Relaxed structures from a DFT study of one Rh atom on free-standing monolayer 1H-MoS2 with O in place of one S of the upper face

They can include metastable forms and reference structures, such as a clean host or a free molecule. Learned potentials proposed many of the starting structures, and made any amorphous part.

A slab (Mo27ORhS53, net moment 3 μB), relaxed in r2SCAN+rVV10:
82
Lattice="14.2758 8.2421 0 -14.2758 8.2421 0 0 0 17" pbc="T T F"
S -0.001 16.462 6.351
S -4.761 2.749 6.481
S -1.595 2.737 6.455
S 1.593 2.737 6.455
S 4.758 2.749 6.481
S -6.34 5.495 6.486
S -3.17 5.492 6.489
S -0.001 5.499 6.48
S 3.168 5.492 6.489
S 6.338 5.495 6.486
S 9.507 5.488 6.471
S -7.935 8.247 6.484
S -4.756 8.244 6.495
S -1.584 8.248 6.502
S 1.581 8.248 6.502
S 4.754 8.244 6.495
S 7.933 8.247 6.485
S -11.106 8.257 6.456
S 11.104 8.257 6.456
S -6.345 10.988 6.489
S -3.163 10.993 6.5
S -0.001 10.993 6.511
S 3.161 10.994 6.5
S 6.342 10.988 6.489
S -1.569 13.736 6.493
S 1.567 13.736 6.493
S 4.766 13.73 6.471
Mo -3.165 3.649 8.034
Mo -0.001 3.644 8.013
Mo 3.163 3.649 8.034
Mo -6.343 3.663 8.042
Mo 6.341 3.663 8.042
Mo -11.095 6.417 8.018
Mo -7.932 6.411 8.037
Mo -4.756 6.406 8.047
Mo -1.585 6.404 8.047
Mo 1.583 6.404 8.047
Mo 4.754 6.406 8.047
Mo 7.93 6.411 8.037
Mo 11.093 6.417 8.018
Mo -12.737 9.128 7.971
Mo 12.735 9.128 7.971
Mo -9.532 9.161 8.035
Mo -6.35 9.157 8.046
Mo 6.348 9.157 8.046
Mo 9.53 9.161 8.035
Mo -4.76 11.908 8.045
Mo 4.758 11.908 8.045
Mo -0.001 14.711 7.996
Mo -3.174 9.16 8.055
Mo -0.001 9.16 8.065
Mo 3.171 9.16 8.056
Mo -1.584 11.915 8.065
Mo 1.582 11.915 8.065
O -0.001 0.007 9.082
S -4.75 2.743 9.594
S -1.559 2.69 9.564
S 1.557 2.69 9.564
S 4.748 2.743 9.594
S -9.517 5.505 9.591
S -6.347 5.495 9.598
S -3.168 5.477 9.599
S -0.001 5.466 9.591
S 3.165 5.477 9.599
S 6.345 5.495 9.598
S 9.514 5.505 9.591
S -11.165 8.247 9.565
S -7.948 8.243 9.595
S -4.764 8.238 9.605
S -1.589 8.234 9.612
S 1.587 8.234 9.612
S 4.762 8.238 9.605
S 7.946 8.243 9.595
S 11.163 8.247 9.565
S -6.349 10.991 9.6
S -3.178 10.994 9.612
S -0.001 11.003 9.623
S 3.176 10.994 9.612
S 6.346 10.991 9.6
S -1.674 13.763 9.665
S 1.671 13.763 9.665
Rh -0.001 14.89 10.649

A slab (Mo27ORhS53, net moment 3 μB), relaxed in r2SCAN+rVV10:
82
Lattice="14.2758 8.2421 0 -14.2758 8.2421 0 0 0 17" pbc="T T F"
S 0.002 0.004 6.253
S -1.598 2.73 6.403
S 1.596 2.744 6.383
S 4.764 2.752 6.416
S -6.34 5.492 6.434
S -3.174 5.483 6.437
S -0.005 5.502 6.412
S 3.171 5.495 6.422
S 6.344 5.497 6.439
S -7.93 8.243 6.423
S -4.753 8.244 6.445
S -1.593 8.247 6.442
S 1.584 8.248 6.433
S 4.761 8.247 6.442
S -11.102 8.255 6.382
S -6.342 10.99 6.441
S -0.013 10.994 6.442
S 3.162 10.994 6.433
S 6.345 10.984 6.44
S 9.515 10.976 6.444
S 1.567 13.736 6.398
S 4.764 13.732 6.41
S 9.528 5.503 6.478
S 7.939 8.245 6.455
S 11.108 8.224 6.462
S -3.168 11 6.459
S -1.599 13.75 6.46
Mo -1.487 0.879 7.921
Mo 1.534 0.886 7.896
Mo 0.004 3.65 7.947
Mo -11.112 6.422 7.944
Mo 0.021 14.754 7.918
Mo -3.164 3.643 7.989
Mo 3.164 3.649 7.966
Mo -6.346 3.664 7.995
Mo 6.336 3.659 7.991
Mo -7.938 6.412 7.978
Mo -4.757 6.405 7.995
Mo -1.585 6.402 7.987
Mo 1.582 6.405 7.978
Mo 4.748 6.407 7.99
Mo 7.914 6.411 8.011
Mo -9.534 9.16 7.965
Mo -6.354 9.153 7.992
Mo -3.172 9.16 8.009
Mo 0 9.158 7.995
Mo 3.167 9.163 7.992
Mo 6.345 9.16 8.005
Mo 9.521 9.157 8.014
Mo -4.769 11.897 8.016
Mo -1.579 11.914 8.015
Mo 1.574 11.923 7.986
Mo 4.751 11.912 7.984
Mo -3.167 14.653 8.02
O -14.243 8.259 8.995
S -1.537 2.699 9.511
S 1.561 2.688 9.495
S 4.738 2.736 9.532
S -9.54 5.512 9.524
S -6.355 5.5 9.545
S -3.164 5.478 9.545
S 0.003 5.468 9.526
S 3.157 5.474 9.534
S -7.958 8.24 9.535
S 1.586 8.233 9.544
S -11.168 8.25 9.494
S 3.162 11.007 9.543
S 1.57 13.804 9.508
S -4.755 2.756 9.554
S 9.419 5.446 9.633
S 6.318 5.487 9.555
S -4.765 8.237 9.553
S -1.582 8.231 9.552
S 4.749 8.241 9.551
S 7.933 8.242 9.567
S 11.2 8.334 9.595
S -6.366 10.973 9.557
S -3.169 10.998 9.569
S 0.012 10.99 9.554
S 6.335 11 9.55
S -1.442 13.775 9.599
Rh -3.161 14.646 10.747

A slab (Mo27ORhS53, net moment 3 μB), relaxed in r2SCAN+rVV10:
82
Lattice="14.2758 8.2421 0 -14.2758 8.2421 0 0 0 17" pbc="T T F"
S -0.001 0.002 6.244
S -1.605 2.745 6.37
S 1.602 2.745 6.37
S -9.519 5.496 6.39
S -6.347 5.502 6.403
S -3.177 5.5 6.402
S -0.001 5.497 6.401
S 3.174 5.5 6.403
S 6.344 5.502 6.403
S 9.516 5.496 6.39
S -7.931 8.249 6.399
S -4.755 8.248 6.411
S -1.586 8.24 6.417
S 1.583 8.24 6.417
S 4.753 8.248 6.411
S 7.929 8.249 6.399
S -11.103 8.256 6.363
S 11.101 8.256 6.363
S -9.502 10.995 6.388
S -6.336 10.993 6.403
S -3.163 10.992 6.409
S -0.001 10.985 6.408
S 3.161 10.992 6.409
S 6.334 10.992 6.403
S 9.5 10.995 6.388
S -1.57 13.734 6.374
S 1.568 13.734 6.374
Mo -0.001 3.646 7.924
Mo -3.186 3.656 7.936
Mo 3.184 3.656 7.936
Mo -11.12 6.423 7.925
Mo 11.118 6.423 7.925
Mo -12.737 9.127 7.872
Mo 12.735 9.128 7.873
Mo -9.529 9.164 7.945
Mo 9.527 9.164 7.945
Mo -0.001 14.722 7.889
Mo 6.351 3.667 7.955
Mo -7.94 6.418 7.954
Mo -4.76 6.414 7.963
Mo -1.585 6.401 7.967
Mo 1.582 6.401 7.967
Mo 4.757 6.414 7.963
Mo 7.938 6.418 7.954
Mo -6.347 9.163 7.962
Mo -3.169 9.163 7.97
Mo -0.001 9.159 7.972
Mo 3.167 9.163 7.97
Mo 6.345 9.163 7.962
Mo -4.75 11.914 7.958
Mo -1.576 11.922 7.958
Mo 1.574 11.922 7.958
Mo 4.748 11.914 7.958
Mo 7.922 11.909 7.955
O -0.001 0.01 8.983
S -4.758 2.747 9.503
S -1.559 2.677 9.507
S 1.557 2.677 9.507
S 4.756 2.747 9.503
S -9.541 5.514 9.502
S -6.354 5.499 9.513
S -3.174 5.476 9.513
S -0.001 5.455 9.516
S 3.171 5.476 9.513
S 6.352 5.499 9.513
S 9.539 5.514 9.502
S -11.164 8.25 9.475
S -7.949 8.249 9.51
S -4.761 8.245 9.521
S -1.586 8.236 9.526
S 1.584 8.235 9.526
S 4.759 8.245 9.521
S 7.946 8.249 9.51
S 11.162 8.25 9.475
S -6.34 10.998 9.515
S -3.163 11.008 9.519
S -0.001 11.004 9.521
S 3.161 11.008 9.519
S 6.337 10.998 9.515
S -1.552 13.8 9.482
S 1.55 13.799 9.482
Rh -0.001 1.56 10.756

A slab (Mo27ORhS53, net moment 3 μB), relaxed in r2SCAN+rVV10:
82
Lattice="14.2758 8.2421 0 -14.2758 8.2421 0 0 0 17" pbc="T T F"
Rh 12.679 7.32 6.168
S 0.03 0.024 7.473
S -1.602 13.754 7.647
S -1.594 2.733 7.658
S 1.609 2.741 7.679
S 4.765 2.752 7.715
S -9.518 5.497 7.689
S -6.349 5.498 7.707
S -3.175 5.487 7.702
S 0.002 5.495 7.692
S 3.175 5.49 7.714
S 6.341 5.493 7.721
S 9.502 5.485 7.704
S -7.934 8.248 7.713
S -4.764 8.238 7.717
S -1.592 8.236 7.708
S 1.586 8.237 7.708
S 4.752 8.24 7.715
S 7.92 8.239 7.706
S 11.122 8.218 7.654
S -11.099 8.268 7.677
S -6.348 10.987 7.722
S -3.18 10.98 7.71
S -0.006 10.978 7.692
S 3.162 10.992 7.7
S 6.336 10.988 7.705
S 9.506 10.993 7.69
S 1.565 13.739 7.653
Mo -1.51 0.879 9.172
Mo 1.544 0.892 9.201
Mo -3.167 3.639 9.242
Mo 0.001 3.642 9.225
Mo -11.123 6.423 9.221
Mo 11.1 6.407 9.247
Mo 9.52 9.163 9.239
Mo -1.581 11.904 9.245
Mo 1.567 11.923 9.24
Mo 0.002 14.738 9.166
Mo 3.169 3.653 9.265
Mo 6.344 3.663 9.279
Mo -7.942 6.412 9.261
Mo -4.759 6.401 9.266
Mo -1.586 6.397 9.258
Mo 1.583 6.402 9.263
Mo 4.753 6.409 9.275
Mo 7.933 6.411 9.269
Mo -9.529 9.161 9.263
Mo -6.349 9.154 9.276
Mo -3.174 9.154 9.269
Mo -0.002 9.155 9.26
Mo 3.164 9.164 9.265
Mo 6.341 9.159 9.266
Mo -4.757 11.907 9.271
Mo 4.746 11.913 9.254
Mo 7.927 11.905 9.257
O 0.011 0.006 10.231
S -1.555 2.676 10.771
S 1.556 2.695 10.792
S 4.748 2.741 10.828
S -6.353 5.49 10.818
S -3.165 5.465 10.811
S -0.004 5.462 10.804
S 3.162 5.483 10.826
S 6.346 5.5 10.831
S 9.53 5.503 10.823
S -11.165 8.242 10.79
S -7.948 8.238 10.825
S -4.758 8.232 10.827
S -1.584 8.231 10.818
S 1.58 8.239 10.819
S 4.752 8.25 10.825
S 7.948 8.254 10.815
S 11.17 8.255 10.767
S -6.342 10.988 10.832
S -3.156 10.998 10.819
S -0.005 11.001 10.806
S 3.15 11.013 10.809
S 6.335 10.997 10.814
S 9.523 10.978 10.803
S -1.541 13.79 10.767
S 1.537 13.803 10.765
S 4.725 13.751 10.801

A slab (Mo27ORhS53, net moment 3 μB), relaxed in r2SCAN+rVV10:
82
Lattice="14.2758 8.2421 0 -14.2758 8.2421 0 0 0 17" pbc="T T F"
Rh -0.003 1.837 6.169
S -0.002 16.44 7.471
S -1.561 2.745 7.649
S 1.56 2.747 7.647
S -4.768 2.753 7.691
S 4.766 2.754 7.691
S -6.349 5.5 7.706
S -3.178 5.504 7.707
S -0.001 5.511 7.702
S 3.176 5.503 7.707
S 6.347 5.5 7.707
S -7.938 8.246 7.7
S -4.761 8.246 7.716
S -1.588 8.244 7.72
S 1.586 8.244 7.72
S 4.759 8.246 7.716
S 7.936 8.246 7.701
S -11.115 8.254 7.654
S 11.112 8.254 7.655
S -6.341 10.989 7.708
S -3.168 10.987 7.713
S -0.001 10.979 7.715
S 3.166 10.987 7.713
S 6.339 10.989 7.707
S -4.758 13.733 7.691
S -1.569 13.717 7.678
S 1.567 13.717 7.677
S 4.756 13.733 7.69
Mo -3.177 3.656 9.241
Mo -0.001 3.666 9.244
Mo 3.175 3.656 9.242
Mo -12.763 9.109 9.167
Mo 12.76 9.108 9.168
Mo -9.543 9.163 9.241
Mo 9.54 9.163 9.241
Mo -3.154 14.66 9.223
Mo -0.001 14.698 9.201
Mo 3.151 14.66 9.222
Mo -6.348 3.664 9.258
Mo 6.346 3.664 9.258
Mo -7.945 6.414 9.255
Mo -4.763 6.411 9.267
Mo -1.587 6.406 9.269
Mo 1.585 6.406 9.269
Mo 4.761 6.411 9.267
Mo 7.942 6.414 9.256
Mo -6.355 9.16 9.265
Mo -3.175 9.161 9.275
Mo -0.001 9.156 9.278
Mo 3.173 9.161 9.275
Mo 6.353 9.16 9.265
Mo -4.753 11.91 9.262
Mo -1.58 11.91 9.264
Mo 1.578 11.91 9.264
Mo 4.751 11.91 9.261
O -0.001 16.469 10.23
S -4.747 2.745 10.804
S -1.564 2.681 10.764
S 1.562 2.68 10.764
S 4.745 2.744 10.804
S -9.547 5.513 10.802
S -6.357 5.496 10.816
S -3.174 5.472 10.816
S -0.001 5.476 10.821
S 3.172 5.473 10.816
S 6.355 5.496 10.816
S 9.544 5.512 10.803
S -11.186 8.249 10.766
S -7.963 8.248 10.809
S -4.769 8.242 10.826
S -1.591 8.236 10.831
S 1.589 8.237 10.831
S 4.767 8.243 10.826
S 7.961 8.248 10.81
S 11.184 8.249 10.767
S -6.346 10.995 10.818
S -3.169 11.003 10.825
S -0.001 10.999 10.828
S 3.167 11.003 10.825
S 6.344 10.995 10.818
S -1.557 13.787 10.791
S 1.555 13.787 10.79

A slab (Mo27ORhS53, net moment 3 μB), relaxed in r2SCAN+rVV10:
82
Lattice="14.2758 8.2421 0 -14.2758 8.2421 0 0 0 17" pbc="T T F"
S 14.261 8.234 6.135
S -1.602 2.746 6.298
S 1.592 2.748 6.309
S -4.771 2.756 6.332
S 4.768 2.754 6.344
S -3.178 5.495 6.344
S -0.004 5.497 6.335
S 6.345 5.511 6.334
S 9.515 5.494 6.314
S -11.101 8.248 6.31
S -1.587 8.238 6.348
S 7.929 8.254 6.334
S 11.099 8.257 6.29
S -6.33 10.983 6.332
S -3.162 10.984 6.333
S 0.003 10.976 6.334
S 3.169 10.985 6.347
S 6.338 10.991 6.349
S -1.574 13.727 6.291
S 1.579 13.726 6.302
S 4.756 13.733 6.336
S -6.353 5.502 6.351
S 3.174 5.481 6.356
S -7.939 8.249 6.351
S -4.761 8.241 6.352
S 1.589 8.232 6.354
S 4.754 8.239 6.355
Mo 1.5 0.869 7.786
Mo 11.12 6.42 7.846
Mo 12.748 9.118 7.797
Mo -0.005 14.726 7.799
Mo -3.174 3.647 7.884
Mo -0.017 3.647 7.864
Mo 3.172 3.646 7.896
Mo -6.349 3.665 7.902
Mo 6.37 3.677 7.875
Mo -7.945 6.416 7.905
Mo -4.76 6.408 7.907
Mo -1.588 6.403 7.901
Mo 1.584 6.395 7.907
Mo 4.757 6.406 7.909
Mo 7.942 6.42 7.883
Mo -9.529 9.167 7.891
Mo -6.348 9.16 7.905
Mo -3.17 9.161 7.902
Mo 0 9.154 7.904
Mo 3.169 9.158 7.91
Mo 6.347 9.159 7.904
Mo 9.532 9.164 7.878
Mo -4.744 11.911 7.883
Mo -1.573 11.917 7.879
Mo 1.572 11.914 7.887
Mo 4.75 11.909 7.903
Mo 3.151 14.65 7.869
O 14.26 8.235 8.872
S 1.545 2.636 9.425
S -1.569 2.675 9.406
S -0.008 5.462 9.447
S 6.366 5.498 9.447
S 9.547 5.512 9.425
S 7.955 8.245 9.446
S 11.174 8.245 9.4
S -11.212 8.275 9.424
S -6.33 11.004 9.445
S -3.158 11.009 9.445
S -0.004 11.001 9.449
S 9.525 10.981 9.447
S 4.728 13.749 9.448
S -1.549 13.799 9.401
S 1.533 13.792 9.409
S -6.354 5.498 9.461
S -3.17 5.473 9.454
S 3.166 5.467 9.469
S -7.955 8.249 9.464
S -4.759 8.245 9.461
S -1.587 8.237 9.459
S 1.583 8.233 9.463
S 4.761 8.24 9.464
S -9.488 11 9.491
S 3.155 11.004 9.457
S 6.34 10.992 9.459
Rh 3.185 1.864 10.865

A slab (Mo27ORhS53, net moment 3 μB), relaxed in r2SCAN+rVV10:
82
Lattice="14.2758 8.2421 0 -14.2758 8.2421 0 0 0 17" pbc="T T F"
S -1.909 13.516 6.843
S -0.254 16.241 6.774
S -1.49 2.693 7.037
S -4.708 2.757 7.043
S 1.71 3.059 7.012
S 9.359 5.447 6.996
S -9.36 5.471 6.978
S 0.037 5.577 7.05
S 6.305 5.552 7.048
S 3.221 5.738 7.012
S -7.85 8.24 7.044
S -1.577 8.247 7.047
S 10.994 8.206 6.972
S -10.978 8.257 7.008
S 1.595 8.346 7.043
S 7.903 8.274 7.031
S 4.771 8.372 7.044
S -3.264 10.89 7.02
S -6.373 10.964 7.049
S -0.018 11.009 7.017
S 6.399 11.028 7.048
S 3.174 11.081 7.039
S 1.548 13.856 7.03
S 4.804 2.834 7.082
S -6.267 5.491 7.058
S -3.111 5.463 7.058
S -4.737 8.192 7.055
Mo -0.494 14.419 8.425
Mo 10.95 6.327 8.519
Mo -12.925 7.724 8.464
Mo 12.646 8.998 8.488
Rh 2.31 1.579 8.597
Mo -3.089 3.614 8.595
Mo -6.284 3.672 8.612
Mo 0.075 3.741 8.589
Mo 6.365 3.715 8.613
Mo 3.259 4.001 8.61
Mo -10.837 6.33 8.576
Mo -7.85 6.407 8.618
Mo -4.695 6.378 8.622
Mo -1.552 6.43 8.61
Mo 7.878 6.441 8.591
Mo 1.619 6.541 8.609
Mo 4.771 6.565 8.613
Mo -6.304 9.133 8.621
Mo -3.182 9.116 8.609
Mo -9.37 9.166 8.619
Mo -0.007 9.212 8.596
Mo 6.366 9.222 8.608
Mo 9.505 9.153 8.578
Mo 3.177 9.269 8.605
Mo -1.698 11.834 8.554
Mo -4.811 11.874 8.588
Mo 4.811 11.947 8.603
Mo 1.548 11.975 8.564
O -0.309 16.144 9.572
S 1.476 13.934 10.002
S -1.456 2.6 10.083
S 9.424 5.476 10.135
S 11.086 8.175 10.091
S -0.027 11.055 10.126
S 3.143 11.107 10.143
S -4.688 2.727 10.151
S 4.802 2.838 10.15
S 1.695 3.046 10.186
S -3.098 5.44 10.165
S -9.402 5.478 10.226
S -6.27 5.483 10.182
S 0.037 5.558 10.157
S 6.328 5.561 10.167
S 3.217 5.736 10.213
S -11.037 8.249 10.156
S -7.856 8.24 10.199
S -4.725 8.202 10.184
S -1.567 8.258 10.166
S 7.935 8.269 10.157
S 1.587 8.357 10.167
S 4.77 8.379 10.177
S -3.231 10.939 10.152
S -6.35 10.985 10.169
S 6.392 11.027 10.171
S -1.823 13.628 10.152

A slab (Mo27ORhS53, net moment 3 μB), relaxed in r2SCAN+rVV10:
82
Lattice="14.2758 8.2421 0 -14.2758 8.2421 0 0 0 17" pbc="T T F"
S 11.082 7.557 6.289
S -14.127 8.195 7.334
S -4.724 2.765 7.389
S -10.984 8.236 7.449
S -1.429 13.632 7.354
S -4.877 13.652 7.391
S 1.673 13.689 7.447
S 1.623 2.76 7.549
S 4.77 2.763 7.527
S -1.586 2.871 7.501
S -9.467 5.476 7.498
S -6.327 5.511 7.528
S 6.299 5.499 7.528
S -3.162 5.558 7.535
S -7.887 8.25 7.515
S -4.74 8.252 7.531
S 7.823 8.278 7.53
S 0.043 10.949 7.51
S -6.361 10.971 7.502
S -3.163 10.965 7.486
S 3.191 10.965 7.534
S 0.027 5.532 7.561
S 3.169 5.496 7.57
S -1.565 8.243 7.551
S 1.593 8.239 7.568
S 4.718 8.234 7.565
S 6.32 10.969 7.551
Mo 11.266 9.233 7.663
Mo -3.132 14.592 8.709
Mo 0.092 14.638 8.938
Rh -0.898 1.139 9.04
Mo -11.051 6.409 9.027
Mo 7.921 6.428 9.028
Mo -12.573 9.044 8.997
Mo -4.761 11.904 9.019
Mo -1.558 11.917 9.008
Mo -6.354 3.675 9.074
Mo -3.24 3.743 9.077
Mo 0.022 3.735 9.134
Mo 3.198 3.652 9.108
Mo -7.914 6.422 9.07
Mo -4.749 6.434 9.097
Mo -1.573 6.426 9.118
Mo 1.595 6.421 9.136
Mo 4.745 6.409 9.123
Mo 6.277 9.148 9.134
Mo -9.47 9.16 9.068
Mo -6.322 9.168 9.082
Mo -3.158 9.174 9.084
Mo 0.009 9.166 9.108
Mo 3.161 9.161 9.125
Mo 9.251 9.296 9.13
Mo -7.919 11.904 9.078
Mo 1.614 11.91 9.062
Mo 4.759 11.913 9.086
S 11.292 8.379 9.898
O -13.992 8.139 10.097
S -1.577 13.864 10.433
S 9.644 5.58 10.452
S 1.606 2.655 10.623
S -1.567 2.776 10.633
S -9.508 5.512 10.623
S -6.356 5.502 10.635
S 6.386 5.491 10.627
S -11.051 8.212 10.614
S -7.903 8.248 10.637
S -4.743 8.268 10.65
S -9.485 10.979 10.646
S -6.308 11.018 10.624
S -3.154 11.048 10.593
S -0.006 11.042 10.617
S 1.596 13.776 10.578
S -4.801 2.825 10.678
S -3.176 5.521 10.669
S 0.015 5.523 10.702
S 3.18 5.47 10.684
S 4.718 8.23 10.699
S 7.869 8.182 10.711
S -1.586 8.271 10.664
S 1.577 8.263 10.687
S 3.168 11.02 10.655
S 6.334 11.017 10.652

A slab (Mo27ORhS53, net moment 3 μB), relaxed in r2SCAN+rVV10:
82
Lattice="14.2758 8.2421 0 -14.2758 8.2421 0 0 0 17" pbc="T T F"
S -13.965 8.194 6.776
S -3.122 5.641 6.947
S 7.616 8.082 6.932
S 10.734 8.114 6.927
S -10.848 8.165 6.884
S 1.702 2.759 6.969
S -1.51 2.859 6.961
S -9.41 5.436 6.978
S -6.26 5.441 7.018
S 6.244 5.404 7.009
S 3.151 5.493 7.009
S 0.04 5.59 6.98
S -7.807 8.19 6.993
S 4.642 8.214 7.017
S -4.702 8.272 7.022
S -1.558 8.321 7.018
S 1.56 8.292 7.013
S -9.472 10.943 6.99
S 6.367 10.948 7.021
S -6.332 10.955 7.013
S -3.146 11.04 7.025
S 3.185 10.994 7.008
S 0.001 11.055 7.011
S -4.862 13.674 7.016
S 1.66 13.716 6.952
S -1.571 13.843 7.003
S 9.609 10.885 7.083
Rh -0.624 1.205 8.4
Mo -12.384 9.032 8.43
Mo 3.221 3.639 8.544
Mo 0.092 3.787 8.528
Mo -10.988 6.383 8.504
Mo -9.399 9.093 8.536
Mo 11.345 9.707 8.534
Mo 0.137 14.744 8.465
Mo -3.091 3.953 8.564
Mo 7.772 6.317 8.577
Mo -7.845 6.367 8.557
Mo -4.699 6.439 8.578
Mo 4.695 6.375 8.58
Mo 10.987 6.381 8.55
Mo -1.546 6.489 8.573
Mo 1.584 6.457 8.572
Mo 9.059 8.868 8.568
Mo -6.29 9.141 8.576
Mo 6.207 9.1 8.582
Mo -3.134 9.21 8.584
Mo 0.006 9.229 8.579
Mo 3.122 9.177 8.58
Mo -7.94 11.839 8.571
Mo -4.777 11.883 8.578
Mo 1.614 11.941 8.553
Mo 4.792 11.882 8.562
Mo 7.968 11.855 8.574
Mo -1.563 12.001 8.564
O -13.863 8.185 9.548
S 1.654 2.665 10.036
S 9.618 10.882 10.048
S -1.482 2.774 10.096
S -6.278 5.446 10.123
S 6.245 5.395 10.147
S 9.436 5.447 10.124
S -9.455 5.469 10.102
S 0.039 5.542 10.136
S 3.138 5.458 10.127
S -10.955 8.172 10.097
S -7.849 8.19 10.125
S 4.64 8.213 10.149
S -4.709 8.269 10.141
S -1.553 8.313 10.143
S 1.558 8.285 10.144
S -9.501 10.919 10.113
S -6.339 10.956 10.141
S 3.176 11.023 10.126
S 6.357 10.964 10.126
S -3.134 11.056 10.131
S 0.011 11.081 10.123
S 1.638 13.804 10.067
S -1.52 13.92 10.055
S -3.115 5.625 10.199
S 7.632 8.085 10.224
S 10.783 8.128 10.162

A slab (Mo27ORhS53, net moment 3 μB), relaxed in r2SCAN+rVV10:
82
Lattice="14.2758 8.2421 0 -14.2758 8.2421 0 0 0 17" pbc="T T F"
Rh 1.59 15.563 6.381
S -0.21 0.129 7.091
S -10.98 8.33 7.338
S 1.594 13.533 7.284
S -1.638 2.774 7.435
S 1.596 2.789 7.377
S -9.47 5.467 7.408
S 11.057 8.28 7.428
S -1.613 13.708 7.364
S -4.776 2.759 7.488
S 4.794 2.784 7.459
S -6.329 5.492 7.488
S -3.181 5.498 7.497
S -0.007 5.513 7.467
S 3.179 5.506 7.482
S 6.349 5.507 7.495
S 9.495 5.493 7.455
S -4.746 8.239 7.5
S -1.589 8.23 7.498
S 1.589 8.229 7.499
S 4.762 8.232 7.506
S 7.922 8.25 7.494
S -7.886 8.252 7.466
S -0.004 10.934 7.461
S 3.182 10.939 7.476
S -6.335 10.992 7.487
S -3.177 10.975 7.471
S 6.353 10.976 7.488
Mo 1.52 0.884 8.804
Mo 0.011 14.727 8.775
Mo -1.553 0.897 8.927
Mo 3.164 14.649 8.869
Mo -0.008 3.647 8.975
Mo 3.168 3.646 8.998
Mo -3.181 3.657 9.039
Mo 6.356 3.674 9.043
Mo -7.934 6.415 9.013
Mo 1.583 6.394 9.043
Mo 7.941 6.417 9.044
Mo 11.114 6.428 8.959
Mo -9.487 9.184 9
Mo -6.332 9.162 9.047
Mo 9.519 9.168 9.036
Mo -4.745 11.915 9.029
Mo -1.572 11.913 8.988
Mo 1.578 11.871 9.011
Mo 4.753 11.903 9.016
Mo -6.351 3.666 9.051
Mo -4.758 6.411 9.059
Mo -1.588 6.398 9.051
Mo 4.76 6.402 9.058
Mo -0.003 9.143 9.05
Mo 3.174 9.143 9.058
Mo -3.165 9.161 9.052
Mo 6.345 9.156 9.06
O 0.017 16.466 9.876
S -11.196 8.239 10.421
S -1.493 13.835 10.449
S 1.534 13.827 10.418
S 1.546 2.622 10.476
S -1.55 2.68 10.541
S 11.178 8.238 10.535
S 4.686 13.777 10.515
S 4.746 2.744 10.575
S 0.002 5.441 10.58
S -6.37 5.504 10.6
S -3.169 5.477 10.611
S 3.16 5.451 10.592
S 6.359 5.496 10.609
S -7.947 8.243 10.581
S -4.753 8.249 10.613
S -1.585 8.232 10.612
S 1.582 8.224 10.611
S 4.759 8.233 10.619
S 7.95 8.245 10.608
S -6.329 11.001 10.598
S -3.142 11.025 10.581
S -0.011 11.007 10.578
S 3.164 11.006 10.588
S 6.325 11.005 10.601
S 9.519 10.986 10.605
S -4.707 13.76 10.567

A slab (Mo27ORhS53, net moment 3 μB), relaxed in r2SCAN+rVV10:
82
Lattice="14.2758 8.2421 0 -14.2758 8.2421 0 0 0 17" pbc="T T F"
S -0.002 0.007 6.429
S -9.525 5.5 6.513
S -6.351 5.501 6.523
S -3.173 5.497 6.533
S 3.171 5.496 6.535
S 6.349 5.501 6.525
S 9.524 5.501 6.515
S -4.759 8.244 6.528
S -1.584 8.224 6.54
S 1.582 8.224 6.54
S 4.758 8.242 6.529
S 7.941 8.25 6.527
S -11.132 8.272 6.527
S -7.943 8.25 6.526
S 11.131 8.273 6.53
S -9.506 10.989 6.522
S -6.337 10.99 6.521
S -3.167 10.982 6.522
S -0.001 10.972 6.522
S 3.165 10.981 6.521
S 6.335 10.989 6.52
S 9.503 10.987 6.522
S -1.581 13.721 6.491
S 1.579 13.721 6.49
S -1.582 2.735 6.571
S 1.579 2.735 6.569
S -0.001 5.455 6.576
Mo 0 14.668 8.008
Mo -0.002 3.643 8.149
Mo -3.197 3.665 8.074
Mo 3.194 3.663 8.075
Mo -7.943 6.416 8.076
Mo -4.765 6.413 8.084
Mo -1.59 6.402 8.108
Mo 1.588 6.401 8.108
Mo 4.763 6.412 8.086
Mo 7.941 6.416 8.079
Mo -12.741 9.122 8.079
Mo 12.742 9.123 8.083
Mo -9.527 9.163 8.087
Mo -6.349 9.161 8.081
Mo -3.171 9.157 8.086
Mo -0.001 9.151 8.092
Mo 3.169 9.156 8.087
Mo 6.347 9.161 8.082
Mo 9.525 9.163 8.089
Mo -7.919 11.908 8.078
Mo -4.749 11.909 8.075
Mo -1.581 11.907 8.072
Mo 1.579 11.907 8.071
Mo 4.747 11.909 8.074
Mo 7.917 11.908 8.077
Mo -3.155 14.659 8.062
Mo 3.153 14.658 8.059
O 0.002 16.391 9.136
S -6.36 5.498 9.634
S -3.191 5.49 9.647
S 3.188 5.488 9.648
S 6.357 5.497 9.635
S -11.143 8.23 9.637
S -7.941 8.243 9.638
S -4.765 8.245 9.639
S 4.762 8.245 9.641
S 7.938 8.244 9.64
S 11.142 8.231 9.64
S -9.5 10.994 9.637
S -6.335 10.995 9.634
S -3.165 10.998 9.634
S -0.001 10.995 9.635
S 3.164 10.998 9.634
S 6.332 10.996 9.634
S 9.497 10.996 9.637
S -4.739 13.746 9.627
S 4.737 13.746 9.625
S -1.556 13.767 9.607
S 1.555 13.767 9.605
S -1.65 2.766 9.732
S 1.643 2.754 9.73
S -0.001 5.489 9.681
S -1.59 8.243 9.652
S 1.588 8.243 9.653
Rh -0.013 1.448 10.571
